Relaxed structures from a DFT study of interstitial Zn at the Ga core of the 30° Shockley partial in GaAs (F-43m)

They can include metastable forms and reference structures, such as a clean host or a free molecule. Learned potentials proposed many of the starting structures, and made any amorphous part.

The defect in the perfect supercell (As288Ga288Zn, charge -2), relaxed in r2SCAN:
577
Lattice="20.8284 -19.6372 0 20.8284 19.6372 0 0 0 16.0337" pbc="T T T"
As 20.829 -17.183 0.002
Ga 23.142 -16.366 0.003
As 16.205 -13.89 0.001
As 23.14 -13.912 0.002
Ga 18.52 -13.08 0.003
Ga 25.453 -13.097 0.003
As 11.569 -10.63 0.002
As 18.516 -10.629 0.001
As 25.449 -10.644 0.001
Ga 13.883 -9.815 0.003
Ga 20.829 -9.815 0.003
Ga 27.761 -9.83 0.003
As 13.884 -7.362 0.002
As 20.827 -7.362 0.001
As 27.753 -7.378 0.001
Ga 30.063 -6.573 0.003
Ga 9.255 -6.543 0.003
Ga 16.197 -6.544 0.003
Ga 23.139 -6.546 0.003
As 9.257 -4.089 0.002
As 16.198 -4.091 0.002
As 23.136 -4.093 0.001
As 30.005 -4.12 0.001
As 37.076 -4.127 0.001
Ga 4.631 -3.272 0.004
Ga 11.57 -3.271 0.003
Ga 18.511 -3.273 0.003
Ga 25.447 -3.273 0.003
Ga 32.306 -3.306 0.003
Zn 34.707 -2.453 0.004
As 4.631 -0.819 0.003
As 11.571 -0.818 0.002
As 18.512 -0.82 0.002
As 25.451 -0.819 0.001
As 32.352 -0.786 -0.002
As 39.341 -0.819 0.004
Ga 6.943 0.001 0.004
Ga 13.884 0 0.003
Ga 20.825 -0.002 0.003
Ga 27.765 0 0.002
Ga 34.713 0.095 0.003
As 6.943 2.454 0.002
As 13.885 2.453 0.002
As 20.828 2.451 0.002
As 27.77 2.454 0.001
As 34.712 2.538 0.001
Ga 9.256 3.272 0.003
Ga 16.199 3.27 0.003
Ga 23.141 3.272 0.003
Ga 30.082 3.278 0.002
Ga 37.044 3.301 0.003
As 9.256 5.725 0.002
As 16.201 5.723 0.002
As 23.142 5.725 0.002
As 30.083 5.732 0.001
Ga 11.57 6.543 0.004
Ga 18.514 6.541 0.004
Ga 25.455 6.545 0.003
Ga 32.394 6.555 0.003
As 11.571 8.995 0.002
As 18.515 8.994 0.002
As 25.456 9 0.002
Ga 13.884 9.818 0.004
Ga 20.828 9.816 0.004
Ga 27.769 9.821 0.003
As 13.885 12.271 0.004
As 20.83 12.271 0.003
As 27.77 12.275 0.002
Ga 16.215 13.06 0.005
Ga 23.143 13.092 0.004
As 23.147 15.546 0.002
Ga 18.547 16.358 0.005
Ga 20.825 19.636 0.004
Ga 19.677 -16.354 2.007
As 19.675 -13.902 2.006
As 26.611 -13.914 2.006
Ga 15.042 -13.084 2.009
Ga 21.987 -13.088 2.008
As 15.041 -10.631 2.007
As 21.985 -10.635 2.006
As 28.921 -10.646 2.006
Ga 10.411 -9.813 2.007
Ga 17.355 -9.815 2.008
Ga 24.297 -9.819 2.008
As 10.412 -7.36 2.006
As 17.355 -7.362 2.006
As 24.294 -7.366 2.007
As 31.229 -7.38 2.005
Ga 33.545 -6.579 2.025
Ga 12.726 -6.543 2.007
Ga 19.668 -6.545 2.007
Ga 26.606 -6.549 2.01
As 5.788 -4.091 2.006
As 12.728 -4.09 2.005
As 19.667 -4.092 2.006
As 26.593 -4.095 2.012
As 33.533 -4.129 2.042
Ga 8.1 -3.271 2.007
Ga 15.04 -3.272 2.007
Ga 21.979 -3.274 2.007
Ga 28.897 -3.273 2.022
As 1.16 -0.819 2.006
As 8.101 -0.818 2.006
As 15.042 -0.819 2.006
As 21.982 -0.821 2.005
As 28.912 -0.82 2.011
As 35.897 -0.785 2.042
Ga 3.472 0 2.007
Ga 10.414 0 2.007
Ga 17.355 -0.001 2.007
Ga 24.294 -0.001 2.007
Ga 31.215 0.018 2.019
Ga 38.211 0.021 2.025
As 3.471 2.453 2.006
As 10.414 2.453 2.006
As 17.357 2.452 2.006
As 24.299 2.453 2.005
As 31.237 2.469 2.012
As 38.193 2.471 2.005
Ga 5.784 3.271 2.008
Ga 12.727 3.271 2.008
Ga 19.671 3.27 2.007
Ga 26.612 3.272 2.007
Ga 33.546 3.301 2.021
As 12.728 5.724 2.007
As 19.672 5.723 2.006
As 26.613 5.727 2.005
As 33.551 5.748 2.011
Ga 8.095 6.54 2.008
Ga 15.042 6.541 2.007
Ga 21.985 6.544 2.007
Ga 28.925 6.55 2.007
As 15.043 8.994 2.006
As 21.986 8.998 2.006
As 28.927 9.003 2.005
Ga 10.405 9.806 2.006
Ga 17.359 9.805 2.012
Ga 24.299 9.818 2.007
As 17.364 12.256 2.015
As 24.301 12.272 2.006
Ga 19.674 13.088 2.01
Ga 26.614 13.093 2.007
As 19.687 15.543 2.015
Ga 21.997 16.365 2.013
Ga 35.913 -3.304 2.078
As 20.83 -17.183 4.01
Ga 23.143 -16.364 4.012
As 16.198 -13.906 4.011
As 23.143 -13.91 4.011
Ga 18.512 -13.089 4.012
Ga 25.456 -13.092 4.012
As 11.567 -10.627 4.012
As 18.512 -10.636 4.011
As 25.455 -10.639 4.011
Ga 13.883 -9.814 4.012
Ga 20.825 -9.819 4.012
Ga 27.768 -9.821 4.012
As 13.883 -7.361 4.01
As 20.824 -7.365 4.011
As 27.767 -7.367 4.011
Ga 9.255 -6.542 4.011
Ga 16.197 -6.544 4.012
Ga 23.137 -6.547 4.012
Ga 30.08 -6.549 4.012
As 9.258 -4.089 4.009
As 16.197 -4.091 4.01
As 23.131 -4.094 4.013
As 30.068 -4.093 4.015
Ga 4.635 -3.271 4.013
Ga 11.571 -3.271 4.011
Ga 18.51 -3.273 4.011
Ga 25.441 -3.273 4.017
Ga 32.38 -3.28 4.034
As 4.631 -0.818 4.01
As 11.572 -0.818 4.01
As 18.512 -0.82 4.01
As 25.446 -0.819 4.013
As 32.398 -0.819 4.007
As 39.359 -0.821 4.02
Ga 0.012 -0.001 4.017
Ga 6.943 0.001 4.012
Ga 13.884 -0.001 4.011
Ga 20.825 -0.002 4.011
Ga 27.759 0 4.016
Ga 34.712 0.019 4.034
As 6.943 2.454 4.011
As 13.886 2.453 4.01
As 20.828 2.451 4.009
As 27.768 2.455 4.011
As 34.708 2.47 4.015
Ga 9.256 3.272 4.012
Ga 16.199 3.27 4.011
Ga 23.141 3.271 4.011
Ga 30.08 3.283 4.016
Ga 37.026 3.277 4.012
As 9.256 5.725 4.011
As 16.2 5.723 4.01
As 23.143 5.725 4.01
As 30.081 5.736 4.013
Ga 11.57 6.543 4.012
Ga 18.515 6.537 4.013
Ga 25.456 6.546 4.011
Ga 32.392 6.559 4.017
As 11.571 8.996 4.01
As 18.519 8.989 4.013
As 25.457 8.999 4.009
Ga 13.889 9.805 4.017
Ga 20.83 9.815 4.013
Ga 27.769 9.821 4.011
As 13.893 12.256 4.019
As 20.832 12.269 4.012
As 27.771 12.274 4.01
Ga 16.21 13.063 4.026
Ga 23.145 13.09 4.013
As 23.153 15.544 4.013
Ga 18.543 16.363 4.026
As 37.069 -4.121 4.066
Ga 19.67 -16.365 6.015
As 19.67 -13.911 6.014
As 26.615 -13.91 6.015
Ga 15.039 -13.088 6.017
Ga 21.983 -13.092 6.015
As 15.04 -10.634 6.015
As 21.983 -10.638 6.014
As 28.928 -10.638 6.015
Ga 10.409 -9.81 6.017
Ga 17.354 -9.817 6.016
Ga 24.296 -9.82 6.016
As 10.412 -7.358 6.015
As 17.354 -7.364 6.015
As 24.295 -7.366 6.015
As 31.242 -7.365 6.014
Ga 12.726 -6.543 6.016
Ga 19.667 -6.546 6.016
Ga 26.608 -6.547 6.016
Ga 33.557 -6.55 6.017
As 5.792 -4.09 6.014
As 12.727 -4.09 6.014
As 19.664 -4.093 6.015
As 26.603 -4.093 6.017
As 33.559 -4.094 6.022
Ga 8.103 -3.27 6.015
Ga 15.04 -3.272 6.015
Ga 21.975 -3.274 6.017
Ga 28.914 -3.272 6.019
Ga 35.871 -3.274 6.032
As 1.168 -0.819 6.019
As 8.102 -0.817 6.014
As 15.041 -0.819 6.014
As 21.98 -0.821 6.015
As 28.924 -0.818 6.014
As 35.873 -0.821 6.021
Ga 3.478 0.001 6.019
Ga 10.415 0.001 6.016
Ga 17.354 -0.002 6.015
Ga 24.292 0 6.018
Ga 31.24 0 6.012
Ga 38.187 -0.001 6.016
As 3.474 2.455 6.015
As 10.415 2.454 6.015
As 17.357 2.45 6.014
As 24.297 2.454 6.014
As 31.239 2.456 6.014
As 38.184 2.454 6.014
Ga 5.786 3.274 6.016
Ga 12.728 3.271 6.016
Ga 19.671 3.267 6.015
Ga 26.61 3.274 6.015
Ga 33.549 3.283 6.019
As 12.729 5.724 6.015
As 19.674 5.719 6.014
As 26.612 5.728 6.014
As 33.552 5.737 6.017
Ga 8.1 6.545 6.016
Ga 15.044 6.537 6.019
Ga 21.985 6.542 6.015
Ga 28.924 6.551 6.018
As 15.047 8.989 6.019
As 21.988 8.996 6.014
As 28.926 9.004 6.015
Ga 10.414 9.817 6.015
Ga 17.362 9.803 6.021
Ga 24.3 9.817 6.015
As 17.367 12.256 6.024
As 24.303 12.271 6.014
Ga 19.678 13.086 6.019
Ga 26.615 13.093 6.015
As 19.69 15.541 6.025
Ga 22 16.364 6.021
As 20.828 -17.183 8.019
Ga 23.142 -16.364 8.02
As 16.198 -13.91 8.018
As 23.142 -13.91 8.018
Ga 18.511 -13.092 8.02
Ga 25.455 -13.092 8.02
As 11.567 -10.629 8.018
As 18.511 -10.638 8.018
As 25.456 -10.638 8.018
Ga 13.882 -9.815 8.019
Ga 20.825 -9.819 8.02
Ga 27.769 -9.819 8.02
As 13.883 -7.362 8.018
As 20.825 -7.366 8.018
As 27.769 -7.365 8.018
Ga 9.255 -6.54 8.02
Ga 16.196 -6.545 8.02
Ga 23.137 -6.547 8.02
Ga 30.083 -6.545 8.02
As 9.259 -4.088 8.019
As 16.195 -4.092 8.018
As 23.133 -4.093 8.018
As 30.082 -4.09 8.017
As 37.036 -4.098 8.019
Ga 4.639 -3.272 8.02
Ga 11.571 -3.271 8.02
Ga 18.507 -3.274 8.019
Ga 25.444 -3.273 8.019
Ga 32.398 -3.271 8.02
As 4.637 -0.818 8.02
As 11.571 -0.818 8.019
As 18.509 -0.82 8.018
As 25.453 -0.819 8.018
As 32.395 -0.817 8.018
As 39.346 -0.819 8.02
Ga 0.003 0 8.02
Ga 6.948 0.002 8.021
Ga 13.884 -0.001 8.02
Ga 20.822 -0.003 8.019
Ga 27.767 0.001 8.019
Ga 34.71 -0.001 8.02
As 20.827 2.45 8.018
As 6.945 2.455 8.019
As 13.886 2.452 8.019
As 27.767 2.455 8.018
As 34.71 2.456 8.017
Ga 9.258 3.273 8.02
Ga 16.2 3.267 8.02
Ga 23.14 3.272 8.02
Ga 30.081 3.274 8.019
Ga 37.024 3.273 8.02
As 9.258 5.727 8.019
As 16.203 5.718 8.02
As 23.142 5.725 8.019
As 30.082 5.729 8.018
Ga 11.572 6.545 8.02
Ga 18.517 6.534 8.02
Ga 25.454 6.546 8.02
Ga 32.393 6.555 8.019
As 11.572 8.999 8.019
As 18.522 8.985 8.019
As 25.457 9 8.018
Ga 13.887 9.813 8.021
Ga 20.832 9.813 8.021
Ga 27.768 9.823 8.019
As 13.887 12.268 8.02
As 20.836 12.266 8.02
As 27.771 12.276 8.018
Ga 16.201 13.083 8.021
Ga 23.148 13.089 8.021
As 23.158 15.543 8.019
Ga 18.521 16.364 8.021
Ga 19.67 -16.365 10.025
As 19.67 -13.91 10.023
As 26.614 -13.91 10.022
Ga 15.039 -13.088 10.022
Ga 21.983 -13.092 10.024
As 15.04 -10.634 10.022
As 21.983 -10.638 10.022
As 28.928 -10.638 10.023
Ga 10.409 -9.81 10.022
Ga 17.353 -9.818 10.023
Ga 24.296 -9.82 10.023
As 10.412 -7.358 10.022
As 17.353 -7.364 10.022
As 24.296 -7.366 10.022
As 31.241 -7.365 10.023
Ga 12.726 -6.543 10.024
Ga 19.666 -6.546 10.023
Ga 26.609 -6.547 10.023
Ga 33.556 -6.549 10.025
As 5.793 -4.091 10.024
As 12.727 -4.09 10.023
As 19.664 -4.093 10.022
As 26.603 -4.093 10.019
As 33.558 -4.093 10.016
Ga 8.103 -3.27 10.025
Ga 15.04 -3.272 10.024
Ga 21.975 -3.274 10.022
Ga 28.915 -3.272 10.018
Ga 35.87 -3.274 10.007
As 1.166 -0.819 10.02
As 8.103 -0.817 10.024
As 15.041 -0.819 10.023
As 21.979 -0.821 10.021
As 28.924 -0.818 10.021
As 35.872 -0.82 10.015
Ga 3.477 0.001 10.023
Ga 10.415 0.001 10.025
Ga 17.354 -0.002 10.025
Ga 24.291 0 10.021
Ga 31.239 0.001 10.026
Ga 38.186 0 10.025
As 3.473 2.455 10.022
As 10.415 2.454 10.023
As 17.357 2.45 10.024
As 24.297 2.454 10.022
As 31.239 2.456 10.021
As 38.184 2.454 10.023
Ga 5.786 3.274 10.024
Ga 12.728 3.271 10.024
Ga 19.671 3.267 10.024
Ga 26.61 3.274 10.023
Ga 33.549 3.284 10.018
As 12.729 5.724 10.023
As 19.674 5.719 10.024
As 26.611 5.728 10.022
As 33.552 5.737 10.019
Ga 8.099 6.545 10.024
Ga 15.044 6.538 10.023
Ga 21.986 6.542 10.025
Ga 28.923 6.552 10.021
As 15.046 8.99 10.02
As 21.989 8.996 10.024
As 28.925 9.005 10.021
Ga 10.413 9.818 10.025
Ga 17.362 9.803 10.02
Ga 24.301 9.817 10.025
As 17.367 12.256 10.015
As 24.304 12.271 10.024
Ga 19.677 13.086 10.023
Ga 26.616 13.093 10.025
As 19.689 15.541 10.015
Ga 22 16.364 10.02
As 20.83 -17.183 12.027
Ga 23.143 -16.364 12.028
As 16.198 -13.906 12.025
As 23.143 -13.91 12.026
Ga 18.512 -13.089 12.027
Ga 25.456 -13.092 12.028
As 11.567 -10.627 12.024
As 18.512 -10.636 12.026
As 25.455 -10.639 12.026
Ga 13.883 -9.814 12.027
Ga 20.825 -9.819 12.027
Ga 27.768 -9.821 12.028
As 13.884 -7.361 12.026
As 20.824 -7.365 12.026
As 27.767 -7.367 12.026
Ga 9.255 -6.542 12.029
Ga 16.197 -6.544 12.028
Ga 23.136 -6.547 12.026
Ga 30.08 -6.548 12.028
As 9.258 -4.089 12.028
As 16.197 -4.091 12.027
As 23.131 -4.094 12.024
As 30.067 -4.093 12.021
As 37.069 -4.121 11.97
Ga 4.634 -3.271 12.027
Ga 11.571 -3.271 12.029
Ga 18.51 -3.273 12.028
Ga 25.441 -3.274 12.021
Ga 32.379 -3.278 12.005
As 4.631 -0.818 12.028
As 11.572 -0.818 12.028
As 18.512 -0.82 12.027
As 25.445 -0.82 12.022
As 32.397 -0.817 12.03
As 39.358 -0.821 12.02
Ga 0.011 -0.001 12.025
Ga 6.943 0.001 12.029
Ga 13.885 0 12.029
Ga 20.825 -0.002 12.028
Ga 27.757 0 12.021
Ga 34.71 0.02 12.005
As 6.943 2.454 12.027
As 13.886 2.453 12.027
As 20.828 2.451 12.028
As 27.768 2.455 12.024
As 34.707 2.471 12.021
Ga 9.257 3.272 12.028
Ga 16.199 3.27 12.029
Ga 23.141 3.271 12.028
Ga 30.079 3.284 12.021
Ga 37.026 3.277 12.027
As 9.256 5.725 12.027
As 16.2 5.723 12.028
As 23.143 5.725 12.028
As 30.081 5.737 12.023
Ga 11.57 6.543 12.028
Ga 18.515 6.538 12.028
Ga 25.456 6.545 12.029
Ga 32.393 6.559 12.022
As 11.571 8.996 12.027
As 18.519 8.989 12.025
As 25.458 8.999 12.028
Ga 13.889 9.806 12.025
Ga 20.83 9.815 12.028
Ga 27.77 9.821 12.028
As 13.892 12.258 12.021
As 20.832 12.269 12.028
As 27.772 12.274 12.028
Ga 16.209 13.064 12.016
Ga 23.145 13.09 12.028
As 23.152 15.544 12.025
Ga 18.542 16.363 12.016
Ga 19.677 -16.356 14.033
As 19.674 -13.903 14.03
As 26.612 -13.913 14.031
Ga 15.041 -13.083 14.03
Ga 21.986 -13.089 14.032
As 15.041 -10.63 14.03
As 21.984 -10.636 14.03
As 28.922 -10.645 14.031
Ga 10.411 -9.813 14.032
Ga 17.355 -9.815 14.032
Ga 24.296 -9.82 14.031
As 10.413 -7.361 14.031
As 17.355 -7.362 14.031
As 24.293 -7.367 14.029
As 31.23 -7.378 14.032
Ga 33.546 -6.577 14.021
Ga 12.726 -6.543 14.032
Ga 19.668 -6.545 14.032
Ga 26.605 -6.55 14.03
As 5.788 -4.091 14.032
As 12.728 -4.09 14.032
As 19.667 -4.092 14.031
As 26.592 -4.095 14.025
As 33.533 -4.126 13.993
Ga 8.1 -3.271 14.033
Ga 15.04 -3.272 14.033
Ga 21.98 -3.274 14.032
Ga 28.896 -3.273 14.016
Ga 35.913 -3.304 13.962
As 1.161 -0.818 14.033
As 8.1 -0.818 14.032
As 15.042 -0.819 14.032
As 21.982 -0.821 14.031
As 28.909 -0.821 14.022
As 35.894 -0.786 13.993
Ga 3.473 0 14.034
Ga 10.413 0 14.033
Ga 17.355 -0.001 14.032
Ga 24.295 -0.001 14.031
Ga 31.211 0.021 14.019
Ga 38.209 0.019 14.02
As 3.472 2.454 14.031
As 10.414 2.453 14.031
As 17.357 2.452 14.032
As 24.299 2.453 14.031
As 31.237 2.472 14.023
As 38.192 2.47 14.031
Ga 5.785 3.271 14.033
Ga 12.727 3.271 14.033
Ga 19.671 3.269 14.033
Ga 26.613 3.273 14.031
Ga 33.545 3.302 14.017
As 12.728 5.724 14.031
As 19.672 5.723 14.032
As 26.614 5.727 14.031
As 33.551 5.748 14.025
Ga 8.096 6.54 14.033
Ga 15.042 6.542 14.034
Ga 21.984 6.544 14.033
Ga 28.926 6.55 14.032
As 15.043 8.995 14.033
As 21.986 8.998 14.032
As 28.927 9.003 14.031
Ga 10.407 9.807 14.034
Ga 17.359 9.806 14.028
Ga 24.299 9.818 14.033
As 17.363 12.257 14.024
As 24.3 12.272 14.032
Ga 19.673 13.089 14.032
Ga 26.613 13.093 14.033
As 19.687 15.544 14.025
Ga 21.996 16.365 14.028
